Relaxed structures: Fddd TiGe2(111) on P6/mmm MgB2(0001)

4 cells of TiGe2(111) on 12 of MgB2(0001), with [01-1] along [11-20]; the film is strained by +1.1% and −0.3% in the plane and +0.2% along its normal. The learned potential PET-MAD placed the film on the substrate, for up to three pairs of terminations. DFT then relaxed up to 6 Å on each side of the interface, with the rest of the substrate held and the rest of the film rigid, and the same atoms of each slab alone.

The interface (96 B, 48 Ge, 48 Mg and 24 Ti atoms), relaxed in r2SCAN+rVV10:
216
Lattice="-6.135 0 0 0 -15.9393 0 0 0 38.4" pbc="T T F"
Mg -4.601 -13.281 7.035
Mg -1.534 -13.281 7.035
Mg -3.067 -10.625 7.035
Mg 0 -10.625 7.035
Mg -4.601 -7.968 7.035
Mg -1.534 -7.968 7.035
Mg -3.067 -5.312 7.035
Mg 0 -5.312 7.035
Mg -4.601 -2.655 7.035
Mg -1.534 -2.655 7.035
Mg -3.067 0.001 7.035
Mg 0 0.001 7.035
B -4.6 -15.053 8.688
B -1.533 -15.053 8.688
B -3.068 -14.167 8.687
B 0 -14.167 8.687
B -6.134 -12.397 8.688
B -3.067 -12.397 8.688
B -4.601 -11.51 8.687
B -1.534 -11.51 8.687
B -4.6 -9.74 8.688
B -1.533 -9.74 8.688
B -3.068 -8.854 8.687
B 0 -8.854 8.687
B -6.134 -7.084 8.688
B -3.067 -7.084 8.688
B -4.601 -6.197 8.687
B -1.534 -6.197 8.687
B -4.6 -4.427 8.688
B -1.533 -4.427 8.688
B -3.068 -3.541 8.687
B 0 -3.541 8.687
B -6.134 -1.771 8.688
B -3.067 -1.771 8.688
B -4.601 -0.884 8.687
B -1.534 -0.884 8.687
Mg -3.068 -15.936 10.425
Mg 0 -15.936 10.425
Mg -4.601 -13.28 10.425
Mg -1.534 -13.28 10.425
Mg -3.068 -10.623 10.425
Mg 0 -10.623 10.425
Mg -4.601 -7.967 10.425
Mg -1.534 -7.967 10.425
Mg -3.068 -5.31 10.425
Mg 0 -5.31 10.425
Mg -4.601 -2.654 10.425
Mg -1.534 -2.654 10.425
B -4.601 -15.054 12.112
B -1.534 -15.054 12.112
B -3.067 -14.168 12.112
B 0 -14.168 12.112
B -3.067 -12.397 12.112
B 0 -12.397 12.112
B -4.601 -11.512 12.112
B -1.534 -11.512 12.112
B -4.601 -9.741 12.112
B -1.534 -9.741 12.112
B -3.067 -8.855 12.112
B 0 -8.855 12.112
B -3.067 -7.084 12.112
B 0 -7.084 12.112
B -4.601 -6.199 12.112
B -1.534 -6.199 12.112
B -4.601 -4.428 12.112
B -1.534 -4.428 12.112
B -3.067 -3.542 12.112
B 0 -3.542 12.112
B -3.067 -1.771 12.112
B 0 -1.771 12.112
B -4.601 -0.885 12.112
B -1.534 -0.885 12.112
Mg -4.601 -13.283 13.858
Mg -1.534 -13.283 13.858
Mg -3.067 -10.626 13.858
Mg 0 -10.626 13.858
Mg -4.601 -7.97 13.858
Mg -1.534 -7.97 13.858
Mg -3.067 -5.313 13.858
Mg 0 -5.313 13.858
Mg -4.601 -2.656 13.858
Mg -1.534 -2.656 13.858
Mg -3.067 0 13.858
Mg 0 0 13.858
B -4.598 -15.054 15.618
B -1.534 -15.051 15.612
B -3.067 -14.165 15.608
B -0.002 -14.163 15.615
B -3.069 -12.393 15.623
B -0.003 -12.395 15.603
B -4.604 -11.508 15.62
B -1.541 -11.51 15.617
B -4.601 -9.732 15.617
B -1.544 -9.731 15.611
B -3.073 -8.861 15.615
B -0.004 -8.855 15.624
B -3.07 -7.067 15.623
B -0.001 -7.067 15.622
B -4.602 -6.197 15.619
B -1.536 -6.197 15.619
B -4.6 -4.414 15.638
B -1.53 -4.415 15.629
B -6.131 -3.541 15.625
B -3.065 -3.539 15.649
B -6.128 -1.769 15.64
B -3.062 -1.765 15.632
B -4.598 -0.883 15.62
B -1.532 -0.884 15.616
Mg -4.607 -13.255 17.332
Mg -1.536 -13.254 17.341
Mg -0.031 -10.619 17.308
Mg -4.627 -7.976 17.345
Mg -1.528 -7.976 17.34
Mg 0 -5.309 17.347
Mg -3.063 -0.02 17.346
Mg -3.086 -10.612 17.371
Mg -3.068 -5.275 17.366
Mg -1.506 -2.66 17.378
Mg -4.558 -2.648 17.406
Mg -6.133 -0.009 17.357
B -3.055 -7.071 18.807
B -4.626 -15.005 18.898
B -1.535 -15.002 18.905
B -3.051 -14.153 19.029
B -4.625 -11.508 19.024
B -6.041 -3.585 19.034
B -0.022 -14.146 19.084
B -3.099 -12.394 19.142
B -0.03 -12.407 19.112
B -1.598 -11.485 19.091
B -4.635 -9.744 19.127
B -1.582 -9.738 19.114
B -0.04 -8.86 19.106
B -4.608 -6.222 19.112
B -6.065 -1.766 19.11
B -3.043 -1.743 19.119
B -3.111 -8.836 19.197
B -0.013 -7.109 19.209
B -1.551 -6.184 19.153
B -1.459 -4.447 19.181
B -4.548 -0.885 19.182
B -1.511 -0.873 19.165
B -4.556 -4.473 19.265
B -2.993 -3.474 19.342
Ge -0.045 -10.735 20.46
Ge -0.972 -2.825 20.629
Ge -3.294 -7.112 20.709
Ge -4.107 -15.222 20.778
Ge -1.407 -15.38 20.929
Ti -6.069 -5.429 20.862
Ge -3.723 -12.203 21.261
Ge -0.665 -7.956 21.324
Ti -2.647 -9.708 21.427
Ge -4.02 -3.965 21.367
Ti -3.044 -1.59 21.522
Ti -5.921 -13.566 21.737
Ti -2.911 -14.453 22.904
Ge -1.771 -12.117 22.904
Ti -5.889 -10.51 22.903
Ge -4.772 -8.219 22.934
Ge -1.811 -4.234 22.935
Ti -5.953 -2.622 22.881
Ge -5.082 -0.208 22.942
Ti -2.87 -6.49 22.964
Ge -1.806 -0.952 23.828
Ge -1.783 -8.934 23.9
Ge -4.928 -4.946 23.911
Ge -4.861 -12.881 23.995
Ge -0.779 -14.492 24.325
Ge -3.811 -10.519 24.356
Ge -0.78 -6.56 24.401
Ge -3.874 -2.507 24.356
Ge -3.893 -15.375 25.246
Ge -0.811 -11.352 25.292
Ge -3.873 -7.382 25.316
Ge -0.842 -3.378 25.281
Ti -2.811 -12.975 25.602
Ti -5.881 -8.98 25.591
Ti -2.842 -5.003 25.598
Ti -5.934 -1.022 25.62
Ti -5.863 -13.776 26.595
Ti -2.795 -9.791 26.595
Ti -5.863 -5.807 26.595
Ti -2.795 -1.822 26.595
Ge -1.788 -15.387 26.874
Ge -4.855 -11.402 26.874
Ge -1.788 -7.417 26.874
Ge -4.855 -3.433 26.874
Ge -1.751 -12.218 27.891
Ge -4.819 -8.233 27.891
Ge -1.751 -4.249 27.891
Ge -4.819 -0.264 27.891
Ge -3.84 -13.786 28.252
Ge -0.772 -9.801 28.252
Ge -3.84 -5.817 28.252
Ge -0.772 -1.832 28.252
Ge -0.699 -14.591 29.036
Ge -3.767 -10.606 29.036
Ge -0.699 -6.621 29.036
Ge -3.767 -2.636 29.036
Ti -5.841 -12.206 29.541
Ti -2.773 -8.221 29.541
Ti -5.841 -4.237 29.541
Ti -2.773 -0.252 29.541
Ti -2.733 -12.949 30.431
Ti -5.801 -8.964 30.431
Ti -2.733 -4.979 30.431
Ti -5.801 -0.994 30.431
Ge -4.629 -14.616 30.863
Ge -1.561 -10.631 30.863
Ge -4.629 -6.646 30.863
Ge -1.561 -2.662 30.863
Ge -1.082 -14.77 31.479
Ge -4.149 -10.785 31.479
Ge -1.082 -6.8 31.479
Ge -4.149 -2.815 31.479

The strained slab of Fddd TiGe2(111) alone (48 Ge and 24 Ti atoms), relaxed in r2SCAN+rVV10:
72
Lattice="-6.135 0 0 0 -15.9393 0 0 0 24" pbc="T T F"
Ge -1.527 -12.016 6.6
Ge -4.594 -8.031 6.6
Ge -1.527 -4.046 6.6
Ge -4.595 -0.061 6.6
Ge -4.097 -12.143 7.198
Ge -1.03 -8.158 7.198
Ge -4.097 -4.174 7.198
Ge -1.03 -0.189 7.198
Ti -5.99 -13.795 7.684
Ti -2.922 -9.81 7.684
Ti -5.99 -5.825 7.684
Ti -2.922 -1.841 7.684
Ti -2.875 -14.508 8.567
Ti -5.942 -10.524 8.567
Ti -2.875 -6.539 8.567
Ti -5.942 -2.554 8.567
Ge -1.894 -12.134 9.038
Ge -4.961 -8.149 9.038
Ge -1.894 -4.164 9.038
Ge -4.961 -0.18 9.038
Ge -4.866 -12.891 9.834
Ge -1.799 -8.906 9.834
Ge -4.866 -4.921 9.834
Ge -1.799 -0.937 9.834
Ge -0.806 -14.496 10.209
Ge -3.873 -10.511 10.209
Ge -0.806 -6.526 10.209
Ge -3.874 -2.541 10.209
Ge -3.865 -15.297 11.208
Ge -0.798 -11.313 11.208
Ge -3.865 -7.328 11.208
Ge -0.798 -3.343 11.208
Ti -2.854 -12.928 11.511
Ti -5.921 -8.943 11.511
Ti -2.854 -4.958 11.511
Ti -5.921 -0.974 11.511
Ti -5.875 -13.761 12.502
Ti -2.807 -9.776 12.502
Ti -5.875 -5.791 12.502
Ti -2.807 -1.806 12.502
Ge -1.8 -15.372 12.78
Ge -4.867 -11.387 12.78
Ge -1.8 -7.402 12.78
Ge -4.867 -3.417 12.78
Ge -1.763 -12.203 13.797
Ge -4.83 -8.218 13.797
Ge -1.763 -4.233 13.797
Ge -4.83 -0.248 13.797
Ge -3.852 -13.771 14.158
Ge -0.784 -9.786 14.158
Ge -3.852 -5.801 14.158
Ge -0.784 -1.816 14.158
Ge -0.711 -14.575 14.943
Ge -3.779 -10.59 14.943
Ge -0.711 -6.606 14.943
Ge -3.779 -2.621 14.943
Ti -5.853 -12.191 15.448
Ti -2.785 -8.206 15.448
Ti -5.853 -4.221 15.448
Ti -2.785 -0.236 15.448
Ti -2.745 -12.933 16.337
Ti -5.812 -8.948 16.337
Ti -2.745 -4.964 16.337
Ti -5.812 -0.979 16.337
Ge -4.641 -14.601 16.769
Ge -1.573 -10.616 16.769
Ge -4.641 -6.631 16.769
Ge -1.573 -2.646 16.769
Ge -1.093 -14.754 17.385
Ge -4.161 -10.769 17.385
Ge -1.093 -6.785 17.385
Ge -4.161 -2.8 17.385

The interface (96 B, 48 Ge, 48 Mg and 24 Ti atoms), relaxed in r2SCAN+rVV10:
216
Lattice="-6.135 0 0 0 -15.9393 0 0 0 38.4" pbc="T T F"
B -4.6 -15.044 6.819
B -1.533 -15.044 6.819
B -6.131 -14.158 6.816
B -3.064 -14.158 6.816
B -6.134 -12.387 6.819
B -3.067 -12.387 6.819
B -4.598 -11.502 6.816
B -1.53 -11.502 6.816
B -4.6 -9.731 6.819
B -1.533 -9.731 6.819
B -6.131 -8.845 6.816
B -3.064 -8.845 6.816
B -6.134 -7.074 6.819
B -3.067 -7.074 6.819
B -4.598 -6.188 6.816
B -1.53 -6.188 6.816
B -4.6 -4.418 6.819
B -1.533 -4.418 6.819
B -6.131 -3.532 6.816
B -3.064 -3.532 6.816
B -6.134 -1.761 6.819
B -3.067 -1.761 6.819
B -4.598 -0.875 6.816
B -1.53 -0.875 6.816
Mg -3.069 -15.934 8.493
Mg -0.002 -15.934 8.493
Mg -4.603 -13.277 8.493
Mg -1.536 -13.277 8.493
Mg -3.069 -10.621 8.493
Mg -0.002 -10.621 8.493
Mg -4.603 -7.964 8.493
Mg -1.536 -7.964 8.493
Mg -3.069 -5.308 8.493
Mg -0.002 -5.308 8.493
Mg -4.603 -2.651 8.493
Mg -1.536 -2.651 8.493
B -4.599 -15.055 10.236
B -1.532 -15.055 10.236
B -6.134 -14.169 10.239
B -3.067 -14.169 10.239
B -6.133 -12.399 10.236
B -3.065 -12.399 10.236
B -4.6 -11.512 10.239
B -1.533 -11.512 10.239
B -4.599 -9.742 10.236
B -1.532 -9.742 10.236
B -6.134 -8.855 10.239
B -3.067 -8.855 10.239
B -6.133 -7.086 10.236
B -3.065 -7.086 10.236
B -4.6 -6.199 10.239
B -1.533 -6.199 10.239
B -4.599 -4.429 10.236
B -1.532 -4.429 10.236
B -6.134 -3.542 10.239
B -3.067 -3.542 10.239
B -6.133 -1.772 10.236
B -3.065 -1.772 10.236
B -4.6 -0.886 10.239
B -1.533 -0.886 10.239
Mg -4.601 -13.283 11.942
Mg -1.534 -13.283 11.942
Mg -3.067 -10.626 11.942
Mg 0 -10.626 11.942
Mg -4.601 -7.97 11.942
Mg -1.534 -7.97 11.942
Mg -3.067 -5.313 11.942
Mg 0 -5.313 11.942
Mg -4.601 -2.656 11.942
Mg -1.534 -2.656 11.942
Mg -3.067 0 11.942
Mg 0 0 11.942
B -4.601 -15.054 13.688
B -1.534 -15.054 13.688
B -3.067 -14.168 13.688
B 0 -14.168 13.688
B -3.067 -12.397 13.688
B 0 -12.397 13.688
B -4.601 -11.512 13.688
B -1.534 -11.512 13.688
B -4.601 -9.741 13.688
B -1.534 -9.741 13.688
B -3.067 -8.855 13.688
B 0 -8.855 13.688
B -3.067 -7.084 13.688
B 0 -7.084 13.688
B -4.601 -6.199 13.688
B -1.534 -6.199 13.688
B -4.601 -4.428 13.688
B -1.534 -4.428 13.688
B -3.067 -3.542 13.688
B 0 -3.542 13.688
B -3.067 -1.771 13.688
B 0 -1.771 13.688
B -4.601 -0.885 13.688
B -1.534 -0.885 13.688
Mg -4.59 -13.285 15.419
Mg -1.526 -13.287 15.419
Mg -6.129 -10.632 15.412
Mg -3.062 -10.632 15.409
Mg -4.603 -7.971 15.412
Mg -1.536 -7.97 15.41
Mg -3.068 -5.316 15.42
Mg -0.003 -5.315 15.421
Mg -4.6 -2.662 15.414
Mg -1.533 -2.662 15.418
Mg -6.126 -0.003 15.41
Mg -3.059 -0.002 15.411
B -4.571 -15.041 17.173
B -1.512 -15.041 17.191
B -6.11 -14.187 17.208
B -3.043 -14.188 17.206
B -6.112 -12.392 17.219
B -3.047 -12.395 17.184
B -4.585 -11.547 17.192
B -1.512 -11.544 17.171
B -4.602 -9.736 17.183
B -1.52 -9.736 17.164
B -6.134 -8.883 17.172
B -3.071 -8.876 17.176
B -3.079 -7.066 17.183
B -0.011 -7.068 17.173
B -4.612 -6.218 17.204
B -1.538 -6.218 17.197
B -4.609 -4.421 17.204
B -1.538 -4.416 17.21
B -3.063 -3.571 17.194
B -0.006 -3.575 17.195
B -6.133 -1.768 17.175
B -3.053 -1.755 17.199
B -4.576 -0.902 17.158
B -1.523 -0.908 17.188
Mg -3.01 -10.622 18.737
Mg -6.059 -0.043 18.745
Mg -4.635 -7.985 18.801
Mg -1.588 -7.996 18.776
Mg -4.64 -2.628 18.756
Mg -3.016 -15.927 18.851
Mg -4.555 -13.336 18.931
Mg -1.511 -13.279 18.909
Mg -6.105 -10.633 18.873
Mg -3.08 -5.329 18.864
Mg -0.029 -5.327 18.942
Mg -1.529 -2.652 18.893
Ge -0.258 -7.34 20.835
Ge -1.116 -15.347 20.927
Ge -4.151 -11.472 20.904
Ge -3.554 -3.535 20.856
Ge -1.436 -11.467 21.027
Ge -4.46 -15.48 21.066
Ge -3.846 -7.885 21.44
Ge -0.86 -3.854 21.356
Ti -2.839 -13.584 21.94
Ti -5.818 -1.621 21.916
Ti -5.815 -9.664 21.985
Ti -2.641 -5.669 22.018
Ti -5.841 -14.394 23.007
Ti -2.807 -10.362 22.998
Ti -2.693 -2.453 23.003
Ge -1.704 -8.054 23.108
Ti -5.796 -6.381 23.072
Ge -4.805 -4.037 23.097
Ge -4.91 -12.019 23.241
Ge -1.785 -0.087 23.232
Ge -4.67 -0.815 24.05
Ge -1.655 -12.77 24.066
Ge -4.742 -8.779 24.17
Ge -1.629 -4.781 24.176
Ge -3.745 -14.352 24.515
Ge -0.695 -10.387 24.52
Ge -3.699 -6.396 24.539
Ge -0.626 -2.395 24.526
Ge -3.782 -3.264 25.442
Ge -0.731 -15.208 25.475
Ge -3.792 -11.246 25.473
Ge -0.723 -7.266 25.469
Ti -2.721 -8.89 25.83
Ti -5.767 -4.911 25.833
Ti -2.725 -0.922 25.841
Ti -5.813 -12.867 25.851
Ti -2.686 -13.662 26.796
Ti -5.753 -9.677 26.796
Ti -2.686 -5.692 26.796
Ti -5.753 -1.708 26.796
Ge -4.746 -15.273 27.075
Ge -1.678 -11.288 27.075
Ge -4.746 -7.303 27.075
Ge -1.678 -3.318 27.075
Ge -4.709 -12.104 28.092
Ge -1.642 -8.119 28.092
Ge -4.709 -4.134 28.092
Ge -1.642 -0.149 28.092
Ge -0.663 -13.672 28.453
Ge -3.731 -9.687 28.453
Ge -0.663 -5.702 28.453
Ge -3.731 -1.717 28.453
Ge -3.658 -14.476 29.237
Ge -0.59 -10.491 29.237
Ge -3.658 -6.507 29.237
Ge -0.59 -2.522 29.237
Ti -2.664 -12.092 29.742
Ti -5.732 -8.107 29.742
Ti -2.664 -4.122 29.742
Ti -5.732 -0.137 29.742
Ti -5.691 -12.834 30.632
Ti -2.623 -8.849 30.632
Ti -5.691 -4.865 30.632
Ti -2.623 -0.88 30.632
Ge -1.452 -14.502 31.064
Ge -4.519 -10.517 31.064
Ge -1.452 -6.532 31.064
Ge -4.519 -2.547 31.064
Ge -4.04 -14.655 31.68
Ge -0.972 -10.671 31.68
Ge -4.04 -6.686 31.68
Ge -0.972 -2.701 31.68
